Relaxed structures: amorphous Ta40Al31Hf29 oxide

A learned potential made each cell by melting and quenching, and DFT then relaxed it at 0 K.

A cell of the glass, with its volume free (Al11Hf10O69Ta13), relaxed in r2SCAN+rVV10:
103
Lattice="10.852 0 0 0 10.852 0 0 0 10.852" pbc="T T T"
O 5.609 4.428 0.047
O 3.49 6.758 0.143
Ta 7.994 7.906 0.35
Al 10.651 1.952 0.641
O 8.358 3.825 0.626
Al 4.055 5.091 0.562
O 3.594 0.526 0.73
Al 7.104 5.099 0.697
O 7.285 9.6 0.829
O 4.699 8.781 0.88
O 0.876 0.686 1.031
Al 1.242 4.858 1.115
O 9.659 7.844 1.212
O 2.823 4.088 1.449
Hf 5.486 10.619 1.371
O 9.142 1.593 1.514
O 0.077 3.558 1.514
O 6.895 6.734 1.511
O 1.857 8.921 1.624
O 6.584 1.602 1.735
Al 0.396 7.937 1.813
O 1.339 6.416 2.016
Ta 2.164 10.833 2.145
Hf 3.578 7.701 2.224
O 4.506 5.798 2.289
Ta 9.166 3.932 2.429
O 7.272 4.609 2.661
O 2.615 1.745 2.916
O 3.864 9.973 2.973
Hf 7.96 0.996 3.113
O 6.398 10.53 3.199
Ta 3.162 3.39 3.438
O 9.846 5.363 3.358
Ta 6.287 6.182 3.444
O 5.324 7.927 3.442
O 0.149 8.015 3.573
O 1.003 10.603 3.64
O 9.115 2.667 3.839
Al 1.188 6.458 3.833
O 4.91 3.039 3.949
O 1.75 4.725 3.909
O 2.7 7.38 4.229
O 9.043 10.502 4.196
O 7.795 6.868 4.286
Ta 5.278 9.569 4.496
Ta 10.712 9.583 4.78
O 7.215 1.756 5.001
O 5.353 5.655 4.994
O 2.598 3.003 5.301
O 4.765 0.493 5.404
Al 5.463 2.105 5.36
O 0.573 6.175 5.48
Hf 9.296 6.158 5.452
O 6.827 9.538 5.45
Al 8.658 3.062 5.552
O 7.77 4.571 5.697
O 9.825 8.167 5.822
O 10.225 4.017 5.886
Ta 1.376 4.312 5.946
O 4.264 8.905 6.091
O 1.45 9.372 6.065
Hf 8.157 0.103 6.272
Al 6.132 4.829 6.284
Hf 2.598 7.651 6.35
O 10.315 10.772 6.289
O 2.703 5.52 6.639
O 5.361 3.28 6.73
O 8.894 2.015 6.967
Al 4.775 10.48 7.036
O 0.752 1.954 7.072
O 6.449 0.343 7.441
O 8.816 6.6 7.41
Ta 1.171 0.142 7.477
O 3.115 0.093 7.485
O 8.367 9.558 7.597
O 0.921 4.303 7.922
O 1.014 7.316 7.873
Hf 9.987 8.321 7.934
O 6.251 5.315 7.978
Ta 10.233 3.01 8.115
O 3.581 7.273 8.27
O 8.982 4.277 8.473
Al 7.922 5.639 8.569
O 0.241 9.879 8.605
O 4.909 9.833 8.719
Ta 5.215 3.666 8.83
Hf 2.032 5.796 8.825
O 4.283 2.067 8.946
Hf 7.082 10.046 9.141
O 1.762 0.957 9.306
O 6.845 2.947 9.267
O 3.632 4.643 9.518
Ta 3.468 0.4 9.604
O 8.877 8.417 9.617
O 6.278 8.121 9.748
O 8.426 0.5 9.774
O 10.374 2.365 9.834
Ta 4.321 8.18 9.812
O 2.874 9.4 9.917
O 7.873 6.076 10.247
O 5.903 0.541 10.38
O 0.955 5.472 10.398
Hf 7.546 1.878 10.788

A cell of the glass, with its volume free (Al10Hf9O68Ta14), relaxed in r2SCAN+rVV10:
101
Lattice="10.7512 0 0 0 10.7512 0 0 0 10.7512" pbc="T T T"
O 6.634 8.499 0.004
O 8.6 3.233 0.537
O 3.403 9.677 0.472
O 0.022 1.249 0.599
O 4.607 2.672 0.656
Hf 1.994 0.434 0.818
O 2.865 4.631 1.045
O 8.869 6.548 0.983
O 8.815 10.369 0.992
Hf 6.458 3.389 1.068
O 2.022 7.354 1.145
Ta 8.254 8.433 1.407
Hf 5.138 8.974 1.477
Ta 9.365 4.797 1.641
Ta 9.127 1.508 1.677
O 7.169 1.623 1.8
Al 3.583 3.188 2.046
O 5.191 0.117 2.14
O 6.408 7.224 2.099
O 2.982 1.472 2.242
O 1.203 10.031 2.158
O 7.484 4.775 2.323
O 0.109 5.317 2.535
Al 2.101 8.6 2.471
O 7.026 9.49 2.477
O 5.183 3.913 2.642
O 9.524 3.053 2.832
Hf 2.068 5.742 2.797
O 9.434 8.315 2.806
O 3.718 9.085 3.009
O 4.012 6.275 3.068
Ta 5.801 5.789 3.163
O 2.468 3.753 3.324
Al 3.759 0.186 3.354
O 9.002 0.718 3.368
Ta 6.758 0.435 3.466
O 1.336 7.515 3.613
Al 10.467 7.924 4.152
O 5.089 0.932 4.33
O 2.421 0.108 4.539
O 7.312 2.129 4.567
O 0.636 2.172 4.639
Al 9.254 2.246 4.627
O 6.197 6.232 4.867
O 9.675 6.573 4.954
O 7.217 10.184 5.03
O 1.818 5.275 5.072
Ta 2.134 3.33 5.197
O 10.717 9.353 5.189
Ta 0.885 0.334 5.511
O 3.91 2.994 5.469
O 9.342 3.778 5.588
O 9.672 0.921 5.886
Hf 5.772 2.059 5.971
Ta 9.16 5.448 6.314
O 4.064 6.285 6.359
O 1.46 7.561 6.434
Al 5.801 6.677 6.612
O 1.92 1.722 6.706
Hf 8.29 10.336 6.667
O 4.729 0.5 6.867
O 7.4 5.765 6.928
Ta 2.382 6.033 6.879
O 5.814 8.424 6.87
O 9.09 8.378 6.95
O 7.289 1.421 7.223
O 5.868 3.717 7.161
O 1.908 4.13 7.178
O 1.307 10.177 7.157
Ta 0.162 8.67 7.307
O 10.285 5.871 7.761
Ta 5.206 9.838 7.949
O 9.863 10.278 8.254
Ta 2.018 2.552 8.369
O 7.169 10.054 8.405
O 8.538 3.919 8.461
O 5.477 6.159 8.468
Ta 6.751 4.535 8.565
O 3.682 8.984 8.63
O 2.583 6.22 8.895
Al 7.1 1.1 8.986
O 0.339 2.674 9.032
O 3.717 3.523 9.007
O 0.591 7.828 8.997
O 7.777 6.326 9.388
O 5.406 0.536 9.471
O 6.416 2.767 9.636
O 2.783 1.387 9.729
Al 9.504 3.107 9.674
Hf 9.709 6.558 9.669
O 8.757 1.316 9.757
Al 4.537 2.03 9.802
Al 6.166 6.942 10.012
Hf 2.477 8.23 10.043
O 1.065 9.941 10.146
Ta 9.972 10.387 10.099
Hf 3.817 5.268 10.173
O 9.386 8.531 10.412
O 10.222 4.776 10.542
O 5.92 5.047 10.566
O 4.405 7.194 10.692

A cell of the glass, with its volume free (Al11Hf10O69Ta13), relaxed in r2SCAN+rVV10:
103
Lattice="10.9416 0 0 0 10.9416 0 0 0 10.9416" pbc="T T T"
Hf 9.516 0.111 0.149
O 10.388 1.977 0.143
O 9.512 4.909 0.072
O 8.602 7.471 0.158
O 2.488 10.017 0.207
O 7.849 1.335 0.444
O 2.592 2.441 0.448
Hf 4.219 3.45 0.382
O 3.52 7.47 0.357
O 5.303 9.49 0.514
O 5.239 1.471 0.641
O 0.98 4.671 0.83
O 6.049 6.791 0.756
Hf 8.733 3.101 0.85
Hf 1.997 6.438 1.339
Hf 0.914 2.709 1.401
O 7.324 4.38 1.564
O 3.542 5.174 1.847
Ta 6 8.354 1.946
O 9.687 10.741 2.036
Ta 2.355 10.212 2.054
O 1.193 0.801 2.348
O 2.026 8.302 2.338
O 7.263 9.612 2.3
O 4.422 2.975 2.393
O 9.993 3.231 2.436
O 3.974 10.865 2.497
Al 5.06 1.349 2.564
O 6.788 1.42 3.05
O 1.56 3.604 3.184
Al 3.286 4.036 3.171
Al 7.313 5.054 3.179
O 0.895 6.258 3.168
O 7.088 6.908 3.24
Hf 8.308 0.082 3.446
O 4.822 8.389 3.384
O 8.977 5.476 3.608
O 10.119 8.12 3.87
O 1.46 9.873 4.03
Al 0.736 0.551 4.108
Hf 10.752 4.491 4.057
Ta 1.078 7.945 4.179
O 4.708 1.515 4.423
O 6.537 4.001 4.407
Ta 8.547 7.313 4.544
O 10.045 0.6 4.662
O 8.055 9.433 4.665
Al 6.325 2.2 4.815
O 3.709 4.346 4.846
O 1.899 1.549 4.884
O 2.85 7.113 4.85
Al 4.512 7.727 4.98
O 7.68 1.158 5.3
O 10.077 3.14 5.304
O 5.435 6.341 5.453
O 0.984 5.236 5.712
Al 2.706 5.547 5.729
Al 5.41 4.605 5.754
O 9.504 6.196 5.801
Ta 3.417 1.864 5.891
O 0.711 7.909 6.056
O 7.54 7.756 6.161
Ta 9.326 1.707 6.327
O 5.327 2.847 6.408
O 4.819 8.514 6.53
Ta 7.498 9.86 6.533
O 5.922 10.764 6.678
O 3.382 0.355 6.863
O 2.515 3.07 7.067
Ta 10.882 6.496 7.123
O 8.992 10.797 7.122
O 7.966 2.963 7.153
O 3.575 5.472 7.25
O 6.221 5.025 7.362
Al 4.407 10.016 7.444
Hf 6.091 7.039 7.511
O 10.167 2.145 7.955
O 9.94 7.704 8.198
O 7.223 8.941 8.219
Hf 6.188 3.312 8.446
Al 9.147 3.513 8.376
O 9.968 5.046 8.361
O 1.344 5.955 8.371
O 2.996 9.141 8.392
Ta 2.734 4.266 8.528
O 6.509 1.387 9.011
O 7.573 6.627 8.953
O 4.232 3.086 9.116
O 4.917 7.433 9.207
O 4.971 10.33 9.192
O 1.134 3.715 9.42
Ta 8.697 8.438 9.509
O 7.936 3.63 9.701
Ta 3.755 8.984 10.022
O 10.178 9.561 9.993
Ta 0.226 5.303 10.053
O 5.744 4.766 10.246
O 3.271 5.141 10.276
O 7.788 10.034 10.432
Ta 6.25 0.298 10.451
Al 4.677 6.271 10.543
Hf 7.595 5.712 10.706
O 0.779 6.948 10.762

A cell of the glass, with its volume free (Al10Hf10O70Ta14), relaxed in r2SCAN+rVV10:
104
Lattice="10.8275 0 0 0 10.8275 0 0 0 10.8275" pbc="T T T"
O 7.085 3.118 0.149
Ta 0.279 3.85 0.225
O 8.902 6.558 0.387
Hf 2.673 9.939 0.64
O 3.348 6.21 0.72
Al 5.591 9.922 0.673
Ta 9.853 0.494 0.767
Ta 10.645 7.642 0.822
O 2.389 1.356 0.861
Hf 7.71 4.885 0.928
O 0.748 5.897 1.103
O 8.104 1.005 1.159
O 4.857 2.397 1.19
O 6.123 5.955 1.202
O 9.653 4.381 1.448
O 4.419 8.874 1.441
O 9.644 9.299 1.417
O 1.563 8.229 1.486
Ta 6.55 2.069 1.795
Al 2.297 6.615 2.04
O 6.071 0.07 2.092
O 0.926 3.564 2.241
O 10.69 1.025 2.289
O 7.212 8.32 2.279
Hf 5.445 7.249 2.452
Ta 1.743 1.878 2.647
O 9.893 7.005 2.619
O 7.533 3.556 2.679
Al 10.797 5.2 2.747
O 2.21 10.631 2.712
Ta 8.871 8.627 3.128
O 3.638 6.736 3.277
O 3.247 2.581 3.396
O 1.415 6 3.515
O 5.94 1.899 3.754
O 6.4 6.189 3.89
O 10.467 9.51 4.013
Ta 6.036 10.778 4.139
Al 8.457 3.423 4.242
O 9.798 4.693 4.161
O 7.865 9.877 4.229
Ta 1.325 10.163 4.331
O 1.129 1.355 4.521
O 2.417 8.602 4.503
Al 4.343 2.254 4.71
O 5.491 8.953 4.675
O 4.236 0.333 4.766
O 8.822 7.623 4.859
O 8.682 1.923 5.04
Ta 2.577 6.691 5.028
O 4.958 3.9 5.186
O 7.829 4.525 5.482
Ta 5.997 5.486 5.581
Ta 9.262 5.946 5.645
O 4.465 6.592 5.62
O 6.609 0.283 5.919
O 0.406 6.355 5.883
Hf 7.28 8.731 5.998
O 2.544 5.058 6.069
O 1.96 10.485 6.126
Hf 3.939 9.461 6.184
O 3.337 2.382 6.252
O 7.372 6.673 6.472
Hf 1.487 1.673 6.625
Hf 8.296 1.13 6.813
Al 3.839 4.001 6.837
O 2.764 7.9 6.834
O 0.476 3.352 6.857
O 8.457 9.739 7.202
O 10.327 0.838 7.343
O 5.728 8.622 7.3
O 5.452 4.614 7.48
Hf 0.994 5.081 7.513
O 9.607 5.707 7.524
O 4.078 10.538 7.73
O 7.793 2.762 7.778
O 0.672 9.146 8.044
O 2.845 4.188 8.338
Al 2.068 8.141 8.441
O 6.936 0.386 8.594
O 1.77 1.134 8.638
Al 5.208 0.376 8.818
O 7.847 7.83 8.83
Ta 0.315 10.733 8.831
O 4.929 2.113 8.85
Hf 6.432 3.544 8.917
O 1.904 6.441 8.897
Al 5.989 7.927 8.897
Al 7.887 9.782 8.96
O 4.779 6.775 9.222
Ta 9.041 6.396 9.266
O 10.549 4.858 9.565
O 7.614 5.158 9.606
O 9.318 10.499 9.717
Ta 3.491 5.573 9.816
O 10.499 7.644 9.778
O 2.749 8.955 9.806
O 6.408 9.213 10.108
O 4.731 4.18 10.178
Hf 3.635 2.417 10.412
O 4.483 0.174 10.536
O 10.459 2.11 10.621
O 2.151 3.859 10.694
O 0.707 10.393 10.788

A cell of the glass, with its volume free (Al10Hf10O70Ta14), relaxed in r2SCAN+rVV10:
104
Lattice="11.0523 0 0 0 11.0523 0 0 0 11.0523" pbc="T T T"
O 6.194 0.257 0.096
Al 5.586 1.879 0.274
O 1.224 4.728 0.313
O 9.446 0.385 0.361
Hf 3.144 3.553 0.376
Ta 1.179 6.588 0.538
O 10.019 3.054 0.629
O 8.085 5.154 0.565
O 4.448 5.532 0.634
Ta 8.682 7.075 0.621
Hf 10.938 9.948 0.614
O 4.357 8.363 0.668
O 9.337 8.774 1.355
O 4.535 2.442 1.507
O 0.849 8.352 1.455
O 7.051 7.655 1.624
Hf 9.584 1.691 1.999
Hf 5.142 6.929 1.965
O 0.197 0.189 2.05
Al 8.218 4.798 2.347
O 1.904 6.425 2.313
O 2.655 3.629 2.474
O 9.144 6.323 2.519
O 7.674 1.189 2.618
O 6.525 5.127 2.73
Al 3.908 2.299 3.142
O 8.969 3.479 3.198
O 4.172 5.619 3.273
O 4.85 0.587 3.367
O 11.009 2.134 3.383
Hf 8.544 8.121 3.392
Hf 1.381 8.236 3.399
O 4.207 8.152 3.427
Al 0.938 0.606 3.641
Ta 2.241 5.057 3.794
O 2.043 10.087 3.763
O 10.581 8.637 3.857
Ta 6.71 0.3 3.955
O 0.411 4.694 3.955
O 8.103 10.011 4.021
O 2.548 1.476 4.087
O 5.085 3.062 4.24
O 6.716 7.4 4.235
Ta 5.611 4.823 4.403
Ta 10.378 3.317 4.821
Hf 3.674 10.695 4.815
O 10.855 0.112 4.864
O 1.82 6.895 4.869
O 5.61 9.921 5.008
Ta 5.026 7.967 5.145
O 2.882 4.032 5.185
O 7.196 5.039 5.411
O 8.927 7.778 5.418
O 6.765 1.368 5.456
O 4.733 6.157 5.606
Hf 9.909 9.744 5.658
Al 2.466 2.415 5.843
O 0.713 2.627 5.83
Al 7.673 6.664 5.921
O 9.055 2.458 6.033
O 3.459 8.861 5.973
O 10.067 4.86 6.135
O 3.482 0.918 6.295
O 6.393 7.685 6.762
O 0.446 9.37 6.836
O 8.691 10.915 6.768
Hf 1.87 7.645 6.857
Ta 7.82 1.531 7.052
O 2.89 2.974 7.54
O 2.713 6.065 7.499
O 8.212 6.247 7.672
O 0.088 6.97 7.708
Ta 10.081 5.508 7.823
O 5.789 0.963 7.917
O 7.507 3.147 8.235
Al 2.389 4.519 8.152
Hf 3.609 1.267 8.383
Al 0.985 10.058 8.392
O 1.887 0.455 8.466
O 0.64 4.43 8.571
Ta 6.614 7.313 8.615
O 2.229 8.771 8.575
O 6.888 9.173 8.903
O 8.024 0.681 9.004
O 10.42 1.931 9.135
O 4.783 7.521 9.209
O 6.078 5.436 9.366
O 4.353 10.405 9.358
Ta 6.305 10.866 9.352
O 9.423 4.551 9.481
O 10.669 10.142 9.548
O 3.315 4.581 9.632
Al 9.607 0.51 9.686
Ta 7.518 4.205 9.792
Al 4.242 6.004 9.998
O 7.966 7.258 9.976
O 4.321 2.184 10.108
Ta 0.081 3.287 10.182
Ta 3.334 8.995 10.248
O 2.552 7.044 10.414
O 1.667 2.398 10.662
O 10.488 6.818 10.897
O 6.947 2.91 10.956
O 1.948 9.949 10.974

A cell of the glass, with its volume free (Al11Hf10O69Ta13), relaxed in r2SCAN+rVV10:
103
Lattice="11.0159 0 0 0 11.0159 0 0 0 11.0159" pbc="T T T"
Ta 6.305 3.126 0.043
O 7.18 1.318 0.241
Ta 1.437 5.532 0.233
Al 5.922 0.053 0.811
O 6.908 9.56 0.817
O 1.052 1.315 1.013
O 2.473 7.049 0.988
Hf 2.88 2.374 1.128
O 4.111 0.57 1.158
O 4.946 3.151 1.281
O 2.246 4.187 1.256
O 9.541 0.291 1.378
O 7.423 3.832 1.433
O 11.01 5.622 1.396
O 5.494 7.326 1.526
Ta 9.11 5.324 1.625
O 9.106 7.313 1.573
Ta 7.313 7.89 1.737
Ta 3.802 7.146 2.333
Ta 0.078 0.277 2.409
O 4.319 5.32 2.544
O 6.101 0.254 2.585
O 7.415 5.936 2.599
O 4.118 9.122 2.652
O 9.636 3.91 2.786
O 1.911 10.637 2.923
Ta 3.719 10.884 2.903
Hf 5.996 4.411 2.953
O 10.666 9.489 3.047
O 2.817 2.176 3.125
O 7.328 8.622 3.532
O 10.864 1.374 3.894
O 8.307 1.648 3.928
O 5.849 2.742 4.093
O 10.924 6.675 4.132
O 3.272 7.066 4.138
Ta 6.577 1.02 4.185
Al 2.083 3.033 4.515
Ta 9.549 3.05 4.487
O 4.524 0.417 4.568
Ta 10.887 8.491 4.617
O 0.419 3.789 4.765
O 5.665 5.344 4.78
O 8.209 4.192 5.115
O 2.719 4.604 5.077
Al 4.005 5.808 5.153
Ta 7.184 8.739 5.414
O 7.054 10.674 5.483
O 5.414 8.333 5.634
O 9.318 8.616 5.609
O 0.583 10.143 5.596
O 2.157 1.649 5.688
Hf 0.871 5.68 5.654
Al 7.028 5.235 5.923
O 1.253 7.795 5.929
Al 3.546 0.607 6.006
O 7.687 6.859 5.96
O 9.83 2.31 6.293
O 3.202 9.953 6.378
Hf 0.328 0.955 6.482
O 10.253 6.082 6.776
O 3.95 6.397 6.84
Al 1.618 9.341 6.843
Al 9.017 7.343 7.143
O 4.585 1.328 7.157
Hf 4.294 8.404 7.323
O 9.641 0.269 7.446
O 1.083 4.728 7.539
O 6.334 4.871 7.454
O 7.779 8.782 7.605
O 3.696 3.754 7.755
Al 9.093 1.928 8.05
O 5.537 9.913 7.951
O 0.882 2.103 8.125
O 10.285 8.558 8.138
O 1.108 10.615 8.114
O 7.38 1.386 8.152
Al 9.076 9.853 8.166
O 2.407 8.382 8.256
O 9.142 3.613 8.447
Hf 4.753 5.354 8.448
Ta 5.68 0.817 8.529
O 8.625 6.377 8.582
Ta 2.135 3.605 8.726
Hf 10.291 5.113 8.691
O 5.269 7.446 8.876
Hf 0.798 8.575 9.413
Hf 6.586 8.944 9.613
O 5.218 2.246 9.731
O 9.834 1.353 9.808
O 2.993 5.111 9.779
O 8.349 10.123 9.751
Hf 0.801 0.884 9.877
Al 7.639 5.869 9.888
O 0.447 6.697 9.895
O 0.611 4.15 10.035
O 2.486 2.121 10.077
O 6.212 4.81 10.079
O 5.475 10.622 10.16
O 7.269 7.362 10.7
O 0.673 10.043 10.687
O 8.957 5.074 10.769
Al 8.728 0.462 10.871
